Relaxed structures from a DFT study of an adlayer of NH3 on W(110)

They can include metastable forms and reference structures, such as a clean host or a free molecule. Learned potentials proposed many of the starting structures, and made any amorphous part.

A slab (H3NW64), relaxed in rev-vdW-DF2 with the first 32 atoms held:
68
Lattice="10.9878 0 0 -3.6626 10.3594 0 0 0 22.5" pbc="T T F"
W 0 0 6
W 2.747 0 6
W 5.494 0 6
W 8.241 0 6
W -0.916 2.59 6
W 1.831 2.59 6
W 4.578 2.59 6
W 7.325 2.59 6
W -1.831 5.18 6
W 0.916 5.18 6
W 3.663 5.18 6
W 6.41 5.18 6
W -2.747 7.769 6
W 0 7.769 6
W 2.747 7.769 6
W 5.494 7.769 6
W 0.916 1.295 8.243
W 3.663 1.295 8.243
W 6.41 1.295 8.243
W 9.156 1.295 8.243
W 0 3.885 8.243
W 2.747 3.885 8.243
W 5.494 3.885 8.243
W 8.241 3.885 8.243
W -0.916 6.475 8.243
W 1.831 6.475 8.243
W 4.578 6.475 8.243
W 7.325 6.475 8.243
W -1.831 9.064 8.243
W 0.916 9.064 8.243
W 3.663 9.064 8.243
W 6.41 9.064 8.243
W 2.747 0.002 10.486
W 5.493 0 10.49
W 8.241 0 10.489
W 1.817 2.6 10.495
W 4.576 2.589 10.486
W 7.322 2.588 10.486
W 10.071 2.589 10.487
W -1.817 5.17 10.495
W 0.916 5.181 10.487
W 3.665 5.181 10.486
W 6.411 5.18 10.486
W -2.747 7.768 10.486
W 0 7.773 10.486
W 2.747 7.769 10.489
W 5.495 7.769 10.49
W 7.325 10.356 10.486
W 0.909 1.278 12.641
W 2.761 3.897 12.641
W 8.228 3.874 12.641
W -0.91 6.49 12.642
W 3.657 1.299 12.66
W 6.406 1.295 12.659
W 9.147 1.283 12.651
W 5.494 3.885 12.658
W 1.839 6.487 12.651
W 4.582 6.476 12.659
W 7.329 6.472 12.659
W -1.831 9.064 12.658
W 0.915 9.069 12.659
W 3.663 9.064 12.664
W 6.41 9.061 12.659
W 0.001 3.884 12.777
N 0.02 3.867 15.062
H 0.829 3.336 15.404
H -0.83 3.427 15.429
H 0.084 4.82 15.433

A slab (H12N4W64), relaxed in rev-vdW-DF2 with the first 32 atoms held:
80
Lattice="10.9878 0 0 -3.6626 10.3594 0 0 0 22.5" pbc="T T F"
W 0 0 6
W 2.747 0 6
W 5.494 0 6
W 8.241 0 6
W -0.916 2.59 6
W 1.831 2.59 6
W 4.578 2.59 6
W 7.325 2.59 6
W -1.831 5.18 6
W 0.916 5.18 6
W 3.663 5.18 6
W 6.41 5.18 6
W -2.747 7.769 6
W 0 7.769 6
W 2.747 7.769 6
W 5.494 7.769 6
W 0.916 1.295 8.243
W 3.663 1.295 8.243
W 6.41 1.295 8.243
W 9.156 1.295 8.243
W 0 3.885 8.243
W 2.747 3.885 8.243
W 5.494 3.885 8.243
W 8.241 3.885 8.243
W -0.916 6.475 8.243
W 1.831 6.475 8.243
W 4.578 6.475 8.243
W 7.325 6.475 8.243
W -1.831 9.064 8.243
W 0.916 9.064 8.243
W 3.663 9.064 8.243
W 6.41 9.064 8.243
W 2.748 -0.001 10.484
W 8.242 -0.001 10.484
W 1.831 2.59 10.484
W 4.563 2.595 10.489
W 7.324 2.59 10.484
W 10.057 2.595 10.489
W -1.83 5.178 10.484
W 0.931 5.175 10.489
W 3.664 5.178 10.484
W 6.425 5.175 10.489
W -2.748 7.771 10.484
W -0.016 7.774 10.489
W 2.746 7.771 10.484
W 5.478 7.774 10.489
W -3.647 10.355 10.489
W 1.847 10.355 10.489
W 0.912 1.3 12.647
W 3.667 1.29 12.647
W 6.406 1.3 12.647
W 9.16 1.29 12.647
W -0.001 3.883 12.636
W 5.493 3.883 12.636
W -0.91 6.465 12.645
W 1.826 6.485 12.645
W 4.584 6.465 12.645
W 7.32 6.485 12.645
W 0.917 9.067 12.636
W 6.41 9.067 12.636
W 2.745 3.886 12.761
W 8.239 3.886 12.761
W -1.83 9.064 12.761
W 3.664 9.064 12.761
N 2.712 3.928 15.049
N 8.205 3.928 15.049
N -1.795 9.024 15.049
N 3.7 9.024 15.049
H 2.599 2.977 15.414
H 8.084 2.977 15.414
H 3.589 4.331 15.397
H 9.084 4.324 15.398
H 1.924 4.506 15.364
H 7.421 4.511 15.364
H -1.036 8.408 15.364
H 4.462 8.413 15.364
H -2.69 8.667 15.401
H 2.807 8.661 15.401
H -1.632 9.97 15.411
H 3.856 9.97 15.411

A slab (H12N4W64), relaxed in rev-vdW-DF2 with the first 32 atoms held:
80
Lattice="10.9878 0 0 -3.6626 10.3594 0 0 0 22.5" pbc="T T F"
W 0 0 6
W 2.747 0 6
W 5.494 0 6
W 8.241 0 6
W -0.916 2.59 6
W 1.831 2.59 6
W 4.578 2.59 6
W 7.325 2.59 6
W -1.831 5.18 6
W 0.916 5.18 6
W 3.663 5.18 6
W 6.41 5.18 6
W -2.747 7.769 6
W 0 7.769 6
W 2.747 7.769 6
W 5.494 7.769 6
W 0.916 1.295 8.243
W 3.663 1.295 8.243
W 6.41 1.295 8.243
W 9.156 1.295 8.243
W 0 3.885 8.243
W 2.747 3.885 8.243
W 5.494 3.885 8.243
W 8.241 3.885 8.243
W -0.916 6.475 8.243
W 1.831 6.475 8.243
W 4.578 6.475 8.243
W 7.325 6.475 8.243
W -1.831 9.064 8.243
W 0.916 9.064 8.243
W 3.663 9.064 8.243
W 6.41 9.064 8.243
W 2.75 0.005 10.483
W 8.244 0.005 10.483
W 1.818 2.6 10.49
W 4.575 2.585 10.483
W 7.311 2.6 10.491
W 10.068 2.586 10.483
W -1.818 5.17 10.49
W 0.918 5.185 10.483
W 3.676 5.17 10.49
W 6.413 5.184 10.483
W -0.014 7.779 10.491
W 2.743 7.765 10.483
W 5.48 7.779 10.49
W 8.237 7.765 10.483
W -3.649 10.35 10.49
W 1.845 10.35 10.49
W 0.915 1.293 12.635
W 6.409 1.296 12.637
W 2.746 3.885 12.634
W 8.239 3.885 12.637
W -0.916 6.473 12.636
W 4.577 6.476 12.634
W 0.917 9.066 12.636
W 6.411 9.066 12.635
W 3.661 1.296 12.66
W 9.155 1.296 12.659
W 1.83 6.476 12.661
W 7.323 6.476 12.66
W 0 3.884 12.765
W 5.494 3.885 12.765
W -1.832 9.065 12.765
W 3.664 9.065 12.765
N 0.032 3.866 15.051
N 5.463 3.904 15.051
N -1.795 9.039 15.05
N 3.693 9.045 15.051
H 5.339 2.95 15.405
H 0.807 3.273 15.369
H -0.852 3.488 15.409
H 6.341 4.295 15.407
H 4.68 4.487 15.369
H 0.169 4.82 15.402
H -1.004 8.466 15.365
H 4.47 8.454 15.369
H -2.668 8.635 15.407
H 2.81 8.662 15.405
H -1.684 9.994 15.406
H 3.825 9.998 15.405

A slab (H12N4W64), relaxed in rev-vdW-DF2 with the first 32 atoms held:
80
Lattice="10.9878 0 0 -3.6626 10.3594 0 0 0 22.5" pbc="T T F"
W 0 0 6
W 2.747 0 6
W 5.494 0 6
W 8.241 0 6
W -0.916 2.59 6
W 1.831 2.59 6
W 4.578 2.59 6
W 7.325 2.59 6
W -1.831 5.18 6
W 0.916 5.18 6
W 3.663 5.18 6
W 6.41 5.18 6
W -2.747 7.769 6
W 0 7.769 6
W 2.747 7.769 6
W 5.494 7.769 6
W 0.916 1.295 8.243
W 3.663 1.295 8.243
W 6.41 1.295 8.243
W 9.156 1.295 8.243
W 0 3.885 8.243
W 2.747 3.885 8.243
W 5.494 3.885 8.243
W 8.241 3.885 8.243
W -0.916 6.475 8.243
W 1.831 6.475 8.243
W 4.578 6.475 8.243
W 7.325 6.475 8.243
W -1.831 9.064 8.243
W 0.916 9.064 8.243
W 3.663 9.064 8.243
W 6.41 9.064 8.243
W 5.494 0 10.484
W -0.917 2.591 10.483
W 1.816 2.594 10.489
W 4.577 2.591 10.484
W 7.309 2.595 10.489
W -1.816 5.175 10.489
W 0.916 5.179 10.484
W 3.678 5.175 10.489
W 6.41 5.179 10.484
W -0.001 7.771 10.484
W 2.732 7.774 10.489
W 5.493 7.77 10.484
W 8.225 7.774 10.489
W -3.661 10.358 10.484
W -0.9 10.355 10.489
W 4.593 10.355 10.489
W 0.919 1.287 12.645
W 3.656 1.302 12.647
W 6.413 1.286 12.646
W 9.15 1.306 12.645
W 2.748 3.885 12.636
W 8.242 3.887 12.636
W -0.921 6.481 12.646
W 1.834 6.466 12.645
W 4.573 6.482 12.647
W 7.328 6.47 12.647
W -1.831 9.064 12.638
W 3.663 9.064 12.635
W 0 3.885 12.762
W 5.494 3.885 12.761
W 0.915 9.063 12.762
W 6.409 9.067 12.762
N 0.028 3.853 15.05
N 5.522 3.851 15.05
N 0.935 9.041 15.051
N 6.385 9.106 15.05
H 0.85 3.328 15.369
H 6.333 3.308 15.368
H -0.823 3.395 15.396
H 4.662 3.412 15.396
H 0.078 4.81 15.413
H 5.594 4.807 15.413
H 6.326 8.15 15.415
H 1.746 8.501 15.373
H 0.075 8.604 15.398
H 5.568 9.639 15.369
H 7.24 9.557 15.394
H 1.006 9.999 15.409

A slab (H12N4W64), relaxed in rev-vdW-DF2 with the first 32 atoms held:
80
Lattice="10.9878 0 0 -3.6626 10.3594 0 0 0 22.5" pbc="T T F"
W 0 0 6
W 2.747 0 6
W 5.494 0 6
W 8.241 0 6
W -0.916 2.59 6
W 1.831 2.59 6
W 4.578 2.59 6
W 7.325 2.59 6
W -1.831 5.18 6
W 0.916 5.18 6
W 3.663 5.18 6
W 6.41 5.18 6
W -2.747 7.769 6
W 0 7.769 6
W 2.747 7.769 6
W 5.494 7.769 6
W 0.916 1.295 8.243
W 3.663 1.295 8.243
W 6.41 1.295 8.243
W 9.156 1.295 8.243
W 0 3.885 8.243
W 2.747 3.885 8.243
W 5.494 3.885 8.243
W 8.241 3.885 8.243
W -0.916 6.475 8.243
W 1.831 6.475 8.243
W 4.578 6.475 8.243
W 7.325 6.475 8.243
W -1.831 9.064 8.243
W 0.916 9.064 8.243
W 3.663 9.064 8.243
W 6.41 9.064 8.243
W 2.731 0.005 10.489
W 5.492 0.002 10.483
W 8.225 0.005 10.489
W 10.986 0.002 10.483
W -0.901 2.585 10.488
W 1.831 2.59 10.483
W 4.593 2.586 10.488
W 7.325 2.59 10.483
W 0.914 5.181 10.483
W 3.647 5.184 10.489
W 6.408 5.181 10.483
W 9.14 5.184 10.489
W -2.747 7.769 10.483
W 0.015 7.765 10.488
W 2.747 7.769 10.483
W 5.509 7.765 10.488
W 3.663 1.296 12.635
W 9.157 1.296 12.635
W -0.008 3.893 12.645
W 2.749 3.878 12.644
W 5.486 3.893 12.645
W 8.242 3.877 12.644
W -0.915 6.475 12.635
W 4.579 6.476 12.635
W -1.83 9.057 12.644
W 0.908 9.073 12.645
W 3.664 9.057 12.644
W 6.402 9.073 12.646
W 0.915 1.296 12.76
W 6.409 1.296 12.76
W 1.831 6.476 12.76
W 7.324 6.476 12.76
N 0.94 1.276 15.048
N 6.431 1.274 15.048
N 1.852 6.454 15.048
N 7.346 6.453 15.048
H 1.724 0.698 15.37
H 7.219 0.701 15.371
H 0.06 0.879 15.395
H 5.553 0.871 15.393
H 1.054 2.231 15.404
H 6.539 2.229 15.406
H 2.644 5.887 15.371
H 8.137 5.882 15.37
H 0.977 6.044 15.393
H 6.47 6.045 15.393
H 1.953 7.41 15.407
H 7.45 7.408 15.408

A slab (H18N6W64), relaxed in rev-vdW-DF2 with the first 32 atoms held:
88
Lattice="10.9878 0 0 -3.6626 10.3594 0 0 0 22.5" pbc="T T F"
W 0 0 6
W 2.747 0 6
W 5.494 0 6
W 8.241 0 6
W -0.916 2.59 6
W 1.831 2.59 6
W 4.578 2.59 6
W 7.325 2.59 6
W -1.831 5.18 6
W 0.916 5.18 6
W 3.663 5.18 6
W 6.41 5.18 6
W -2.747 7.769 6
W 0 7.769 6
W 2.747 7.769 6
W 5.494 7.769 6
W 0.916 1.295 8.243
W 3.663 1.295 8.243
W 6.41 1.295 8.243
W 9.156 1.295 8.243
W 0 3.885 8.243
W 2.747 3.885 8.243
W 5.494 3.885 8.243
W 8.241 3.885 8.243
W -0.916 6.475 8.243
W 1.831 6.475 8.243
W 4.578 6.475 8.243
W 7.325 6.475 8.243
W -1.831 9.064 8.243
W 0.916 9.064 8.243
W 3.663 9.064 8.243
W 6.41 9.064 8.243
W 5.499 0.007 10.473
W 1.831 2.591 10.481
W 4.577 2.59 10.492
W 7.324 2.588 10.484
W 10.06 2.599 10.486
W 0.93 5.174 10.492
W 3.655 5.188 10.492
W 6.422 5.171 10.485
W 9.156 5.178 10.479
W -0.003 7.765 10.491
W 2.744 7.764 10.48
W 5.495 7.769 10.481
W 8.231 7.781 10.492
W -3.652 10.355 10.492
W -0.92 10.355 10.48
W 4.579 10.358 10.492
W 0.912 1.311 12.646
W 3.657 1.276 12.624
W 9.173 1.299 12.636
W -0.008 3.881 12.633
W 5.492 3.901 12.635
W -0.92 6.468 12.642
W 4.595 6.476 12.646
W 7.324 6.465 12.632
W 0.926 9.08 12.624
W 3.647 9.053 12.625
W 6.407 1.291 12.749
W 2.744 3.867 12.748
W 8.247 3.893 12.745
W 1.839 6.487 12.746
W -1.822 9.075 12.746
W 6.394 9.056 12.748
N 8.33 4.014 15.045
N 6.349 1.218 15.061
N 2.72 3.679 15.051
N 1.852 6.665 15.052
N 6.226 8.961 15.051
N -1.661 9.146 15.052
H 2.853 2.676 15.23
H 8.942 4.814 15.249
H 1.747 7.672 15.229
H 5.237 8.751 15.229
H -0.676 9.378 15.229
H 5.739 0.424 15.294
H 7.401 4.198 15.444
H 6.78 8.191 15.447
H 7.282 1.049 15.453
H 5.949 2.075 15.457
H 8.743 3.169 15.457
H 1.813 3.946 15.452
H 3.488 4.201 15.493
H 1.065 6.166 15.487
H 2.746 6.37 15.463
H -1.874 8.24 15.488
H -2.234 9.895 15.462
H 6.463 9.855 15.499

A slab (H18N6W64), relaxed in rev-vdW-DF2 with the first 32 atoms held:
88
Lattice="10.9878 0 0 -3.6626 10.3594 0 0 0 22.5" pbc="T T F"
W 0 0 6
W 2.747 0 6
W 5.494 0 6
W 8.241 0 6
W -0.916 2.59 6
W 1.831 2.59 6
W 4.578 2.59 6
W 7.325 2.59 6
W -1.831 5.18 6
W 0.916 5.18 6
W 3.663 5.18 6
W 6.41 5.18 6
W -2.747 7.769 6
W 0 7.769 6
W 2.747 7.769 6
W 5.494 7.769 6
W 0.916 1.295 8.243
W 3.663 1.295 8.243
W 6.41 1.295 8.243
W 9.156 1.295 8.243
W 0 3.885 8.243
W 2.747 3.885 8.243
W 5.494 3.885 8.243
W 8.241 3.885 8.243
W -0.916 6.475 8.243
W 1.831 6.475 8.243
W 4.578 6.475 8.243
W 7.325 6.475 8.243
W -1.831 9.064 8.243
W 0.916 9.064 8.243
W 3.663 9.064 8.243
W 6.41 9.064 8.243
W -0.001 0.002 10.493
W 2.743 0 10.487
W 5.48 0.008 10.481
W 8.242 0.002 10.479
W 1.846 2.583 10.493
W 4.564 2.596 10.493
W 7.337 2.585 10.489
W 10.06 2.595 10.489
W 0.929 5.172 10.481
W 3.667 5.18 10.487
W 6.41 5.178 10.493
W 9.156 5.178 10.479
W -2.743 7.776 10.479
W -0.013 7.774 10.483
W 2.76 7.765 10.483
W 5.49 7.763 10.479
W 0.906 1.296 12.643
W 6.406 1.295 12.623
W 0.003 3.885 12.623
W 5.503 3.884 12.643
W -0.909 6.462 12.639
W 1.814 6.49 12.632
W 7.331 6.49 12.632
W 0.933 9.049 12.632
W 6.404 9.049 12.632
W 3.656 9.077 12.639
W 3.654 1.293 12.739
W 9.151 1.28 12.745
W 2.755 3.886 12.739
W 8.246 3.9 12.745
W 4.586 6.48 12.751
W -1.839 9.059 12.751
N 9.132 1.095 15.047
N 3.972 1.201 15.037
N 2.438 3.979 15.037
N 8.266 4.085 15.047
N 4.555 6.668 15.055
N -1.809 8.872 15.055
H 9.283 0.095 15.23
H 8.116 5.085 15.23
H 4.484 0.336 15.254
H 4.594 1.989 15.27
H 1.816 3.191 15.27
H 1.925 4.843 15.253
H 5.283 7.358 15.275
H -2.538 8.183 15.275
H 3.649 7.023 15.386
H -0.904 8.516 15.386
H 8.222 1.351 15.45
H 9.895 1.628 15.485
H 7.503 3.553 15.485
H 9.176 3.829 15.45
H 4.786 5.783 15.52
H -2.038 9.757 15.519
H 3.119 1.244 15.61
H 3.291 3.936 15.61

A slab (H18N6W64), relaxed in rev-vdW-DF2 with the first 32 atoms held:
88
Lattice="10.9878 0 0 -3.6626 10.3594 0 0 0 22.5" pbc="T T F"
W 0 0 6
W 2.747 0 6
W 5.494 0 6
W 8.241 0 6
W -0.916 2.59 6
W 1.831 2.59 6
W 4.578 2.59 6
W 7.325 2.59 6
W -1.831 5.18 6
W 0.916 5.18 6
W 3.663 5.18 6
W 6.41 5.18 6
W -2.747 7.769 6
W 0 7.769 6
W 2.747 7.769 6
W 5.494 7.769 6
W 0.916 1.295 8.243
W 3.663 1.295 8.243
W 6.41 1.295 8.243
W 9.156 1.295 8.243
W 0 3.885 8.243
W 2.747 3.885 8.243
W 5.494 3.885 8.243
W 8.241 3.885 8.243
W -0.916 6.475 8.243
W 1.831 6.475 8.243
W 4.578 6.475 8.243
W 7.325 6.475 8.243
W -1.831 9.064 8.243
W 0.916 9.064 8.243
W 3.663 9.064 8.243
W 6.41 9.064 8.243
W 0 0.002 10.491
W 2.745 0.001 10.482
W 5.494 0.002 10.491
W 8.239 0.001 10.482
W 1.846 2.583 10.491
W 4.567 2.595 10.492
W 7.34 2.583 10.491
W 10.061 2.595 10.492
W -1.83 5.178 10.483
W 0.93 5.173 10.483
W 3.664 5.178 10.483
W 6.424 5.173 10.483
W -2.747 7.774 10.479
W -0.018 7.772 10.483
W 2.747 7.774 10.479
W 5.476 7.772 10.483
W 0.92 1.301 12.631
W 6.414 1.302 12.631
W 0.012 3.89 12.637
W 5.506 3.891 12.637
W -0.913 6.461 12.641
W 1.819 6.487 12.638
W 4.581 6.461 12.641
W 7.313 6.487 12.638
W 0.912 9.046 12.622
W 6.405 9.045 12.622
W 3.663 1.294 12.739
W 9.157 1.293 12.739
W 2.758 3.898 12.744
W 8.252 3.898 12.745
W -1.846 9.06 12.751
W 3.648 9.059 12.75
N 3.876 1.228 15.046
N 9.374 1.224 15.044
N 2.599 4.12 15.039
N 8.093 4.119 15.04
N -1.821 8.828 15.053
N 3.669 8.831 15.053
H 2.098 5.001 15.208
H 7.591 5.001 15.208
H 4.268 0.313 15.295
H 9.763 0.308 15.294
H 4.563 1.947 15.312
H 10.064 1.942 15.308
H -2.611 8.207 15.269
H 2.882 8.205 15.267
H -0.949 8.37 15.349
H 4.542 8.38 15.354
H 2.043 3.364 15.459
H 7.536 3.363 15.46
H 3.526 4.189 15.479
H 9.02 4.188 15.479
H 2.995 1.369 15.558
H 8.494 1.369 15.558
H -1.946 9.712 15.559
H 3.535 9.715 15.556

A slab (H18N6W64), relaxed in rev-vdW-DF2 with the first 32 atoms held:
88
Lattice="10.9878 0 0 -3.6626 10.3594 0 0 0 22.5" pbc="T T F"
W 0 0 6
W 2.747 0 6
W 5.494 0 6
W 8.241 0 6
W -0.916 2.59 6
W 1.831 2.59 6
W 4.578 2.59 6
W 7.325 2.59 6
W -1.831 5.18 6
W 0.916 5.18 6
W 3.663 5.18 6
W 6.41 5.18 6
W -2.747 7.769 6
W 0 7.769 6
W 2.747 7.769 6
W 5.494 7.769 6
W 0.916 1.295 8.243
W 3.663 1.295 8.243
W 6.41 1.295 8.243
W 9.156 1.295 8.243
W 0 3.885 8.243
W 2.747 3.885 8.243
W 5.494 3.885 8.243
W 8.241 3.885 8.243
W -0.916 6.475 8.243
W 1.831 6.475 8.243
W 4.578 6.475 8.243
W 7.325 6.475 8.243
W -1.831 9.064 8.243
W 0.916 9.064 8.243
W 3.663 9.064 8.243
W 6.41 9.064 8.243
W 2.748 0.001 10.48
W 5.484 0.012 10.492
W 1.831 2.588 10.489
W 4.587 2.581 10.488
W 7.325 2.588 10.486
W 10.063 2.604 10.49
W -1.819 5.169 10.492
W 0.916 5.179 10.485
W 3.656 5.192 10.483
W 6.419 5.17 10.48
W 0.01 7.758 10.486
W 2.745 7.766 10.481
W 5.494 7.773 10.48
W 8.233 7.782 10.484
W 4.577 10.356 10.493
W 7.318 10.357 10.479
W 0.897 1.274 12.623
W 9.168 1.289 12.635
W 2.768 3.889 12.624
W 5.478 3.899 12.633
W -0.921 6.5 12.647
W 4.596 6.472 12.647
W 7.328 6.482 12.618
W 3.66 9.049 12.638
W -1.822 9.061 12.641
W 0.913 9.05 12.635
W 3.644 1.283 12.743
W 6.404 1.304 12.734
W 0.004 3.893 12.739
W 8.246 3.878 12.734
W 1.842 6.481 12.746
W 6.396 9.072 12.768
N 6.587 1.144 15.043
N 3.475 1.206 15.048
N 8.01 4.194 15.034
N 0.126 3.735 15.052
N 1.949 6.601 15.05
N 6.569 8.924 15.052
H 2.474 1.075 15.24
H 7.01 4.343 15.223
H 8.487 5.085 15.242
H 2.466 7.469 15.239
H 6.232 0.219 15.323
H 7.593 1.163 15.251
H -0.337 2.852 15.31
H 1.118 3.658 15.305
H 7.409 8.386 15.299
H 3.967 0.395 15.444
H 5.74 8.447 15.425
H 6.641 9.869 15.445
H 3.788 2.082 15.488
H 2.469 5.813 15.456
H 1.015 6.679 15.47
H 6.115 1.885 15.578
H -0.289 4.522 15.566
H 8.365 3.453 15.653

A slab (H24N8W64), relaxed in rev-vdW-DF2 with the first 32 atoms held:
96
Lattice="10.9878 0 0 -3.6626 10.3594 0 0 0 22.5" pbc="T T F"
W 0 0 6
W 2.747 0 6
W 5.494 0 6
W 8.241 0 6
W -0.916 2.59 6
W 1.831 2.59 6
W 4.578 2.59 6
W 7.325 2.59 6
W -1.831 5.18 6
W 0.916 5.18 6
W 3.663 5.18 6
W 6.41 5.18 6
W -2.747 7.769 6
W 0 7.769 6
W 2.747 7.769 6
W 5.494 7.769 6
W 0.916 1.295 8.243
W 3.663 1.295 8.243
W 6.41 1.295 8.243
W 9.156 1.295 8.243
W 0 3.885 8.243
W 2.747 3.885 8.243
W 5.494 3.885 8.243
W 8.241 3.885 8.243
W -0.916 6.475 8.243
W 1.831 6.475 8.243
W 4.578 6.475 8.243
W 7.325 6.475 8.243
W -1.831 9.064 8.243
W 0.916 9.064 8.243
W 3.663 9.064 8.243
W 6.41 9.064 8.243
W 2.747 -0.001 10.481
W 5.486 0.012 10.486
W 8.241 0 10.486
W 1.831 2.589 10.486
W 4.585 2.576 10.486
W 7.325 2.589 10.481
W 10.064 2.602 10.486
W -1.824 5.166 10.486
W 0.916 5.179 10.481
W 3.655 5.192 10.486
W 6.409 5.179 10.485
W 0 7.769 10.486
W 2.754 7.756 10.486
W 5.494 7.769 10.481
W 8.233 7.782 10.486
W -3.655 10.346 10.486
W 0.902 1.293 12.623
W 9.169 1.296 12.623
W 2.76 3.886 12.623
W 5.48 3.883 12.622
W -0.93 6.473 12.623
W 7.338 6.476 12.622
W 0.928 9.065 12.623
W 3.648 9.062 12.623
W 3.659 1.286 12.732
W 6.413 1.301 12.733
W 0.004 3.891 12.733
W 8.236 3.877 12.733
W 1.827 6.466 12.733
W 4.582 6.481 12.733
W -1.828 9.07 12.733
W 6.405 9.056 12.732
N 6.556 1.144 15.052
N 3.509 1.445 15.051
N 0.143 3.733 15.053
N 8.086 4.037 15.052
N 4.723 6.32 15.052
N 1.678 6.624 15.052
N -1.686 8.912 15.051
N 6.255 9.212 15.051
H 6.179 0.216 15.3
H 7.555 1.146 15.292
H 2.51 1.439 15.286
H 3.882 2.374 15.3
H -0.239 2.807 15.299
H 1.141 3.729 15.296
H 7.087 4.035 15.287
H 8.461 4.965 15.302
H 4.347 5.391 15.296
H 5.722 6.322 15.292
H 0.679 6.625 15.29
H 2.058 7.55 15.304
H -2.061 7.983 15.297
H -0.688 8.917 15.29
H 5.255 9.206 15.286
H 6.628 10.139 15.304
H 3.982 0.713 15.598
H 6.084 1.879 15.597
H 8.556 3.303 15.601
H -0.327 4.47 15.597
H 2.146 5.886 15.596
H 4.251 7.052 15.601
H 6.726 8.477 15.597
H -2.161 9.644 15.598

A slab (H24N8W64), relaxed in rev-vdW-DF2 with the first 32 atoms held:
96
Lattice="10.9878 0 0 -3.6626 10.3594 0 0 0 22.5" pbc="T T F"
W 0 0 6
W 2.747 0 6
W 5.494 0 6
W 8.241 0 6
W -0.916 2.59 6
W 1.831 2.59 6
W 4.578 2.59 6
W 7.325 2.59 6
W -1.831 5.18 6
W 0.916 5.18 6
W 3.663 5.18 6
W 6.41 5.18 6
W -2.747 7.769 6
W 0 7.769 6
W 2.747 7.769 6
W 5.494 7.769 6
W 0.916 1.295 8.243
W 3.663 1.295 8.243
W 6.41 1.295 8.243
W 9.156 1.295 8.243
W 0 3.885 8.243
W 2.747 3.885 8.243
W 5.494 3.885 8.243
W 8.241 3.885 8.243
W -0.916 6.475 8.243
W 1.831 6.475 8.243
W 4.578 6.475 8.243
W 7.325 6.475 8.243
W -1.831 9.064 8.243
W 0.916 9.064 8.243
W 3.663 9.064 8.243
W 6.41 9.064 8.243
W 2.739 0.012 10.488
W 5.493 0 10.485
W -0.904 2.58 10.481
W 1.841 2.578 10.491
W 4.578 2.591 10.482
W 7.318 2.605 10.48
W -1.83 5.181 10.48
W 0.907 5.19 10.49
W 3.661 5.179 10.49
W 6.404 5.176 10.478
W 0.008 7.758 10.486
W 2.746 7.771 10.481
W 5.485 7.784 10.489
W 8.24 7.768 10.489
W 4.588 10.349 10.486
W -3.661 10.356 10.484
W 6.432 1.311 12.618
W 9.148 1.318 12.626
W -0.002 3.873 12.636
W 2.741 3.883 12.633
W 8.251 3.885 12.645
W 4.587 6.474 12.625
W 7.306 6.463 12.63
W -1.815 9.055 12.628
W 0.9 9.058 12.621
W 0.917 1.283 12.739
W 3.674 1.301 12.734
W 5.496 3.897 12.749
W -0.934 6.459 12.745
W 1.827 6.478 12.732
W 3.656 9.064 12.731
W 6.417 9.076 12.739
N 3.855 1.173 15.048
N 0.799 1.438 15.04
N 1.969 6.284 15.046
N 3.529 9.16 15.047
N 5.632 4.018 15.064
N -1.118 6.402 15.051
N 6.551 9.015 15.06
H 5.98 4.97 15.239
H -2.124 6.301 15.232
H 3.508 0.245 15.338
H 4.859 1.211 15.258
H 1.177 2.373 15.253
H 1.589 5.353 15.275
H 2.966 6.272 15.292
H 7.556 8.969 15.264
H 2.529 9.183 15.277
H -0.166 1.406 15.401
H 8.474 1.985 15.369
H 6.31 3.344 15.442
H 6.14 8.125 15.373
H 3.949 10.043 15.359
H 1.345 0.722 15.536
H 4.724 3.909 15.53
H -0.649 5.583 15.462
H -0.789 7.277 15.484
H 3.967 8.371 15.542
H 3.379 1.918 15.575
H 1.49 7.01 15.598
H 6.143 9.808 15.576
N 8.882 1.692 16.28
H 9.3 2.542 16.678
H 8.1 1.445 16.899
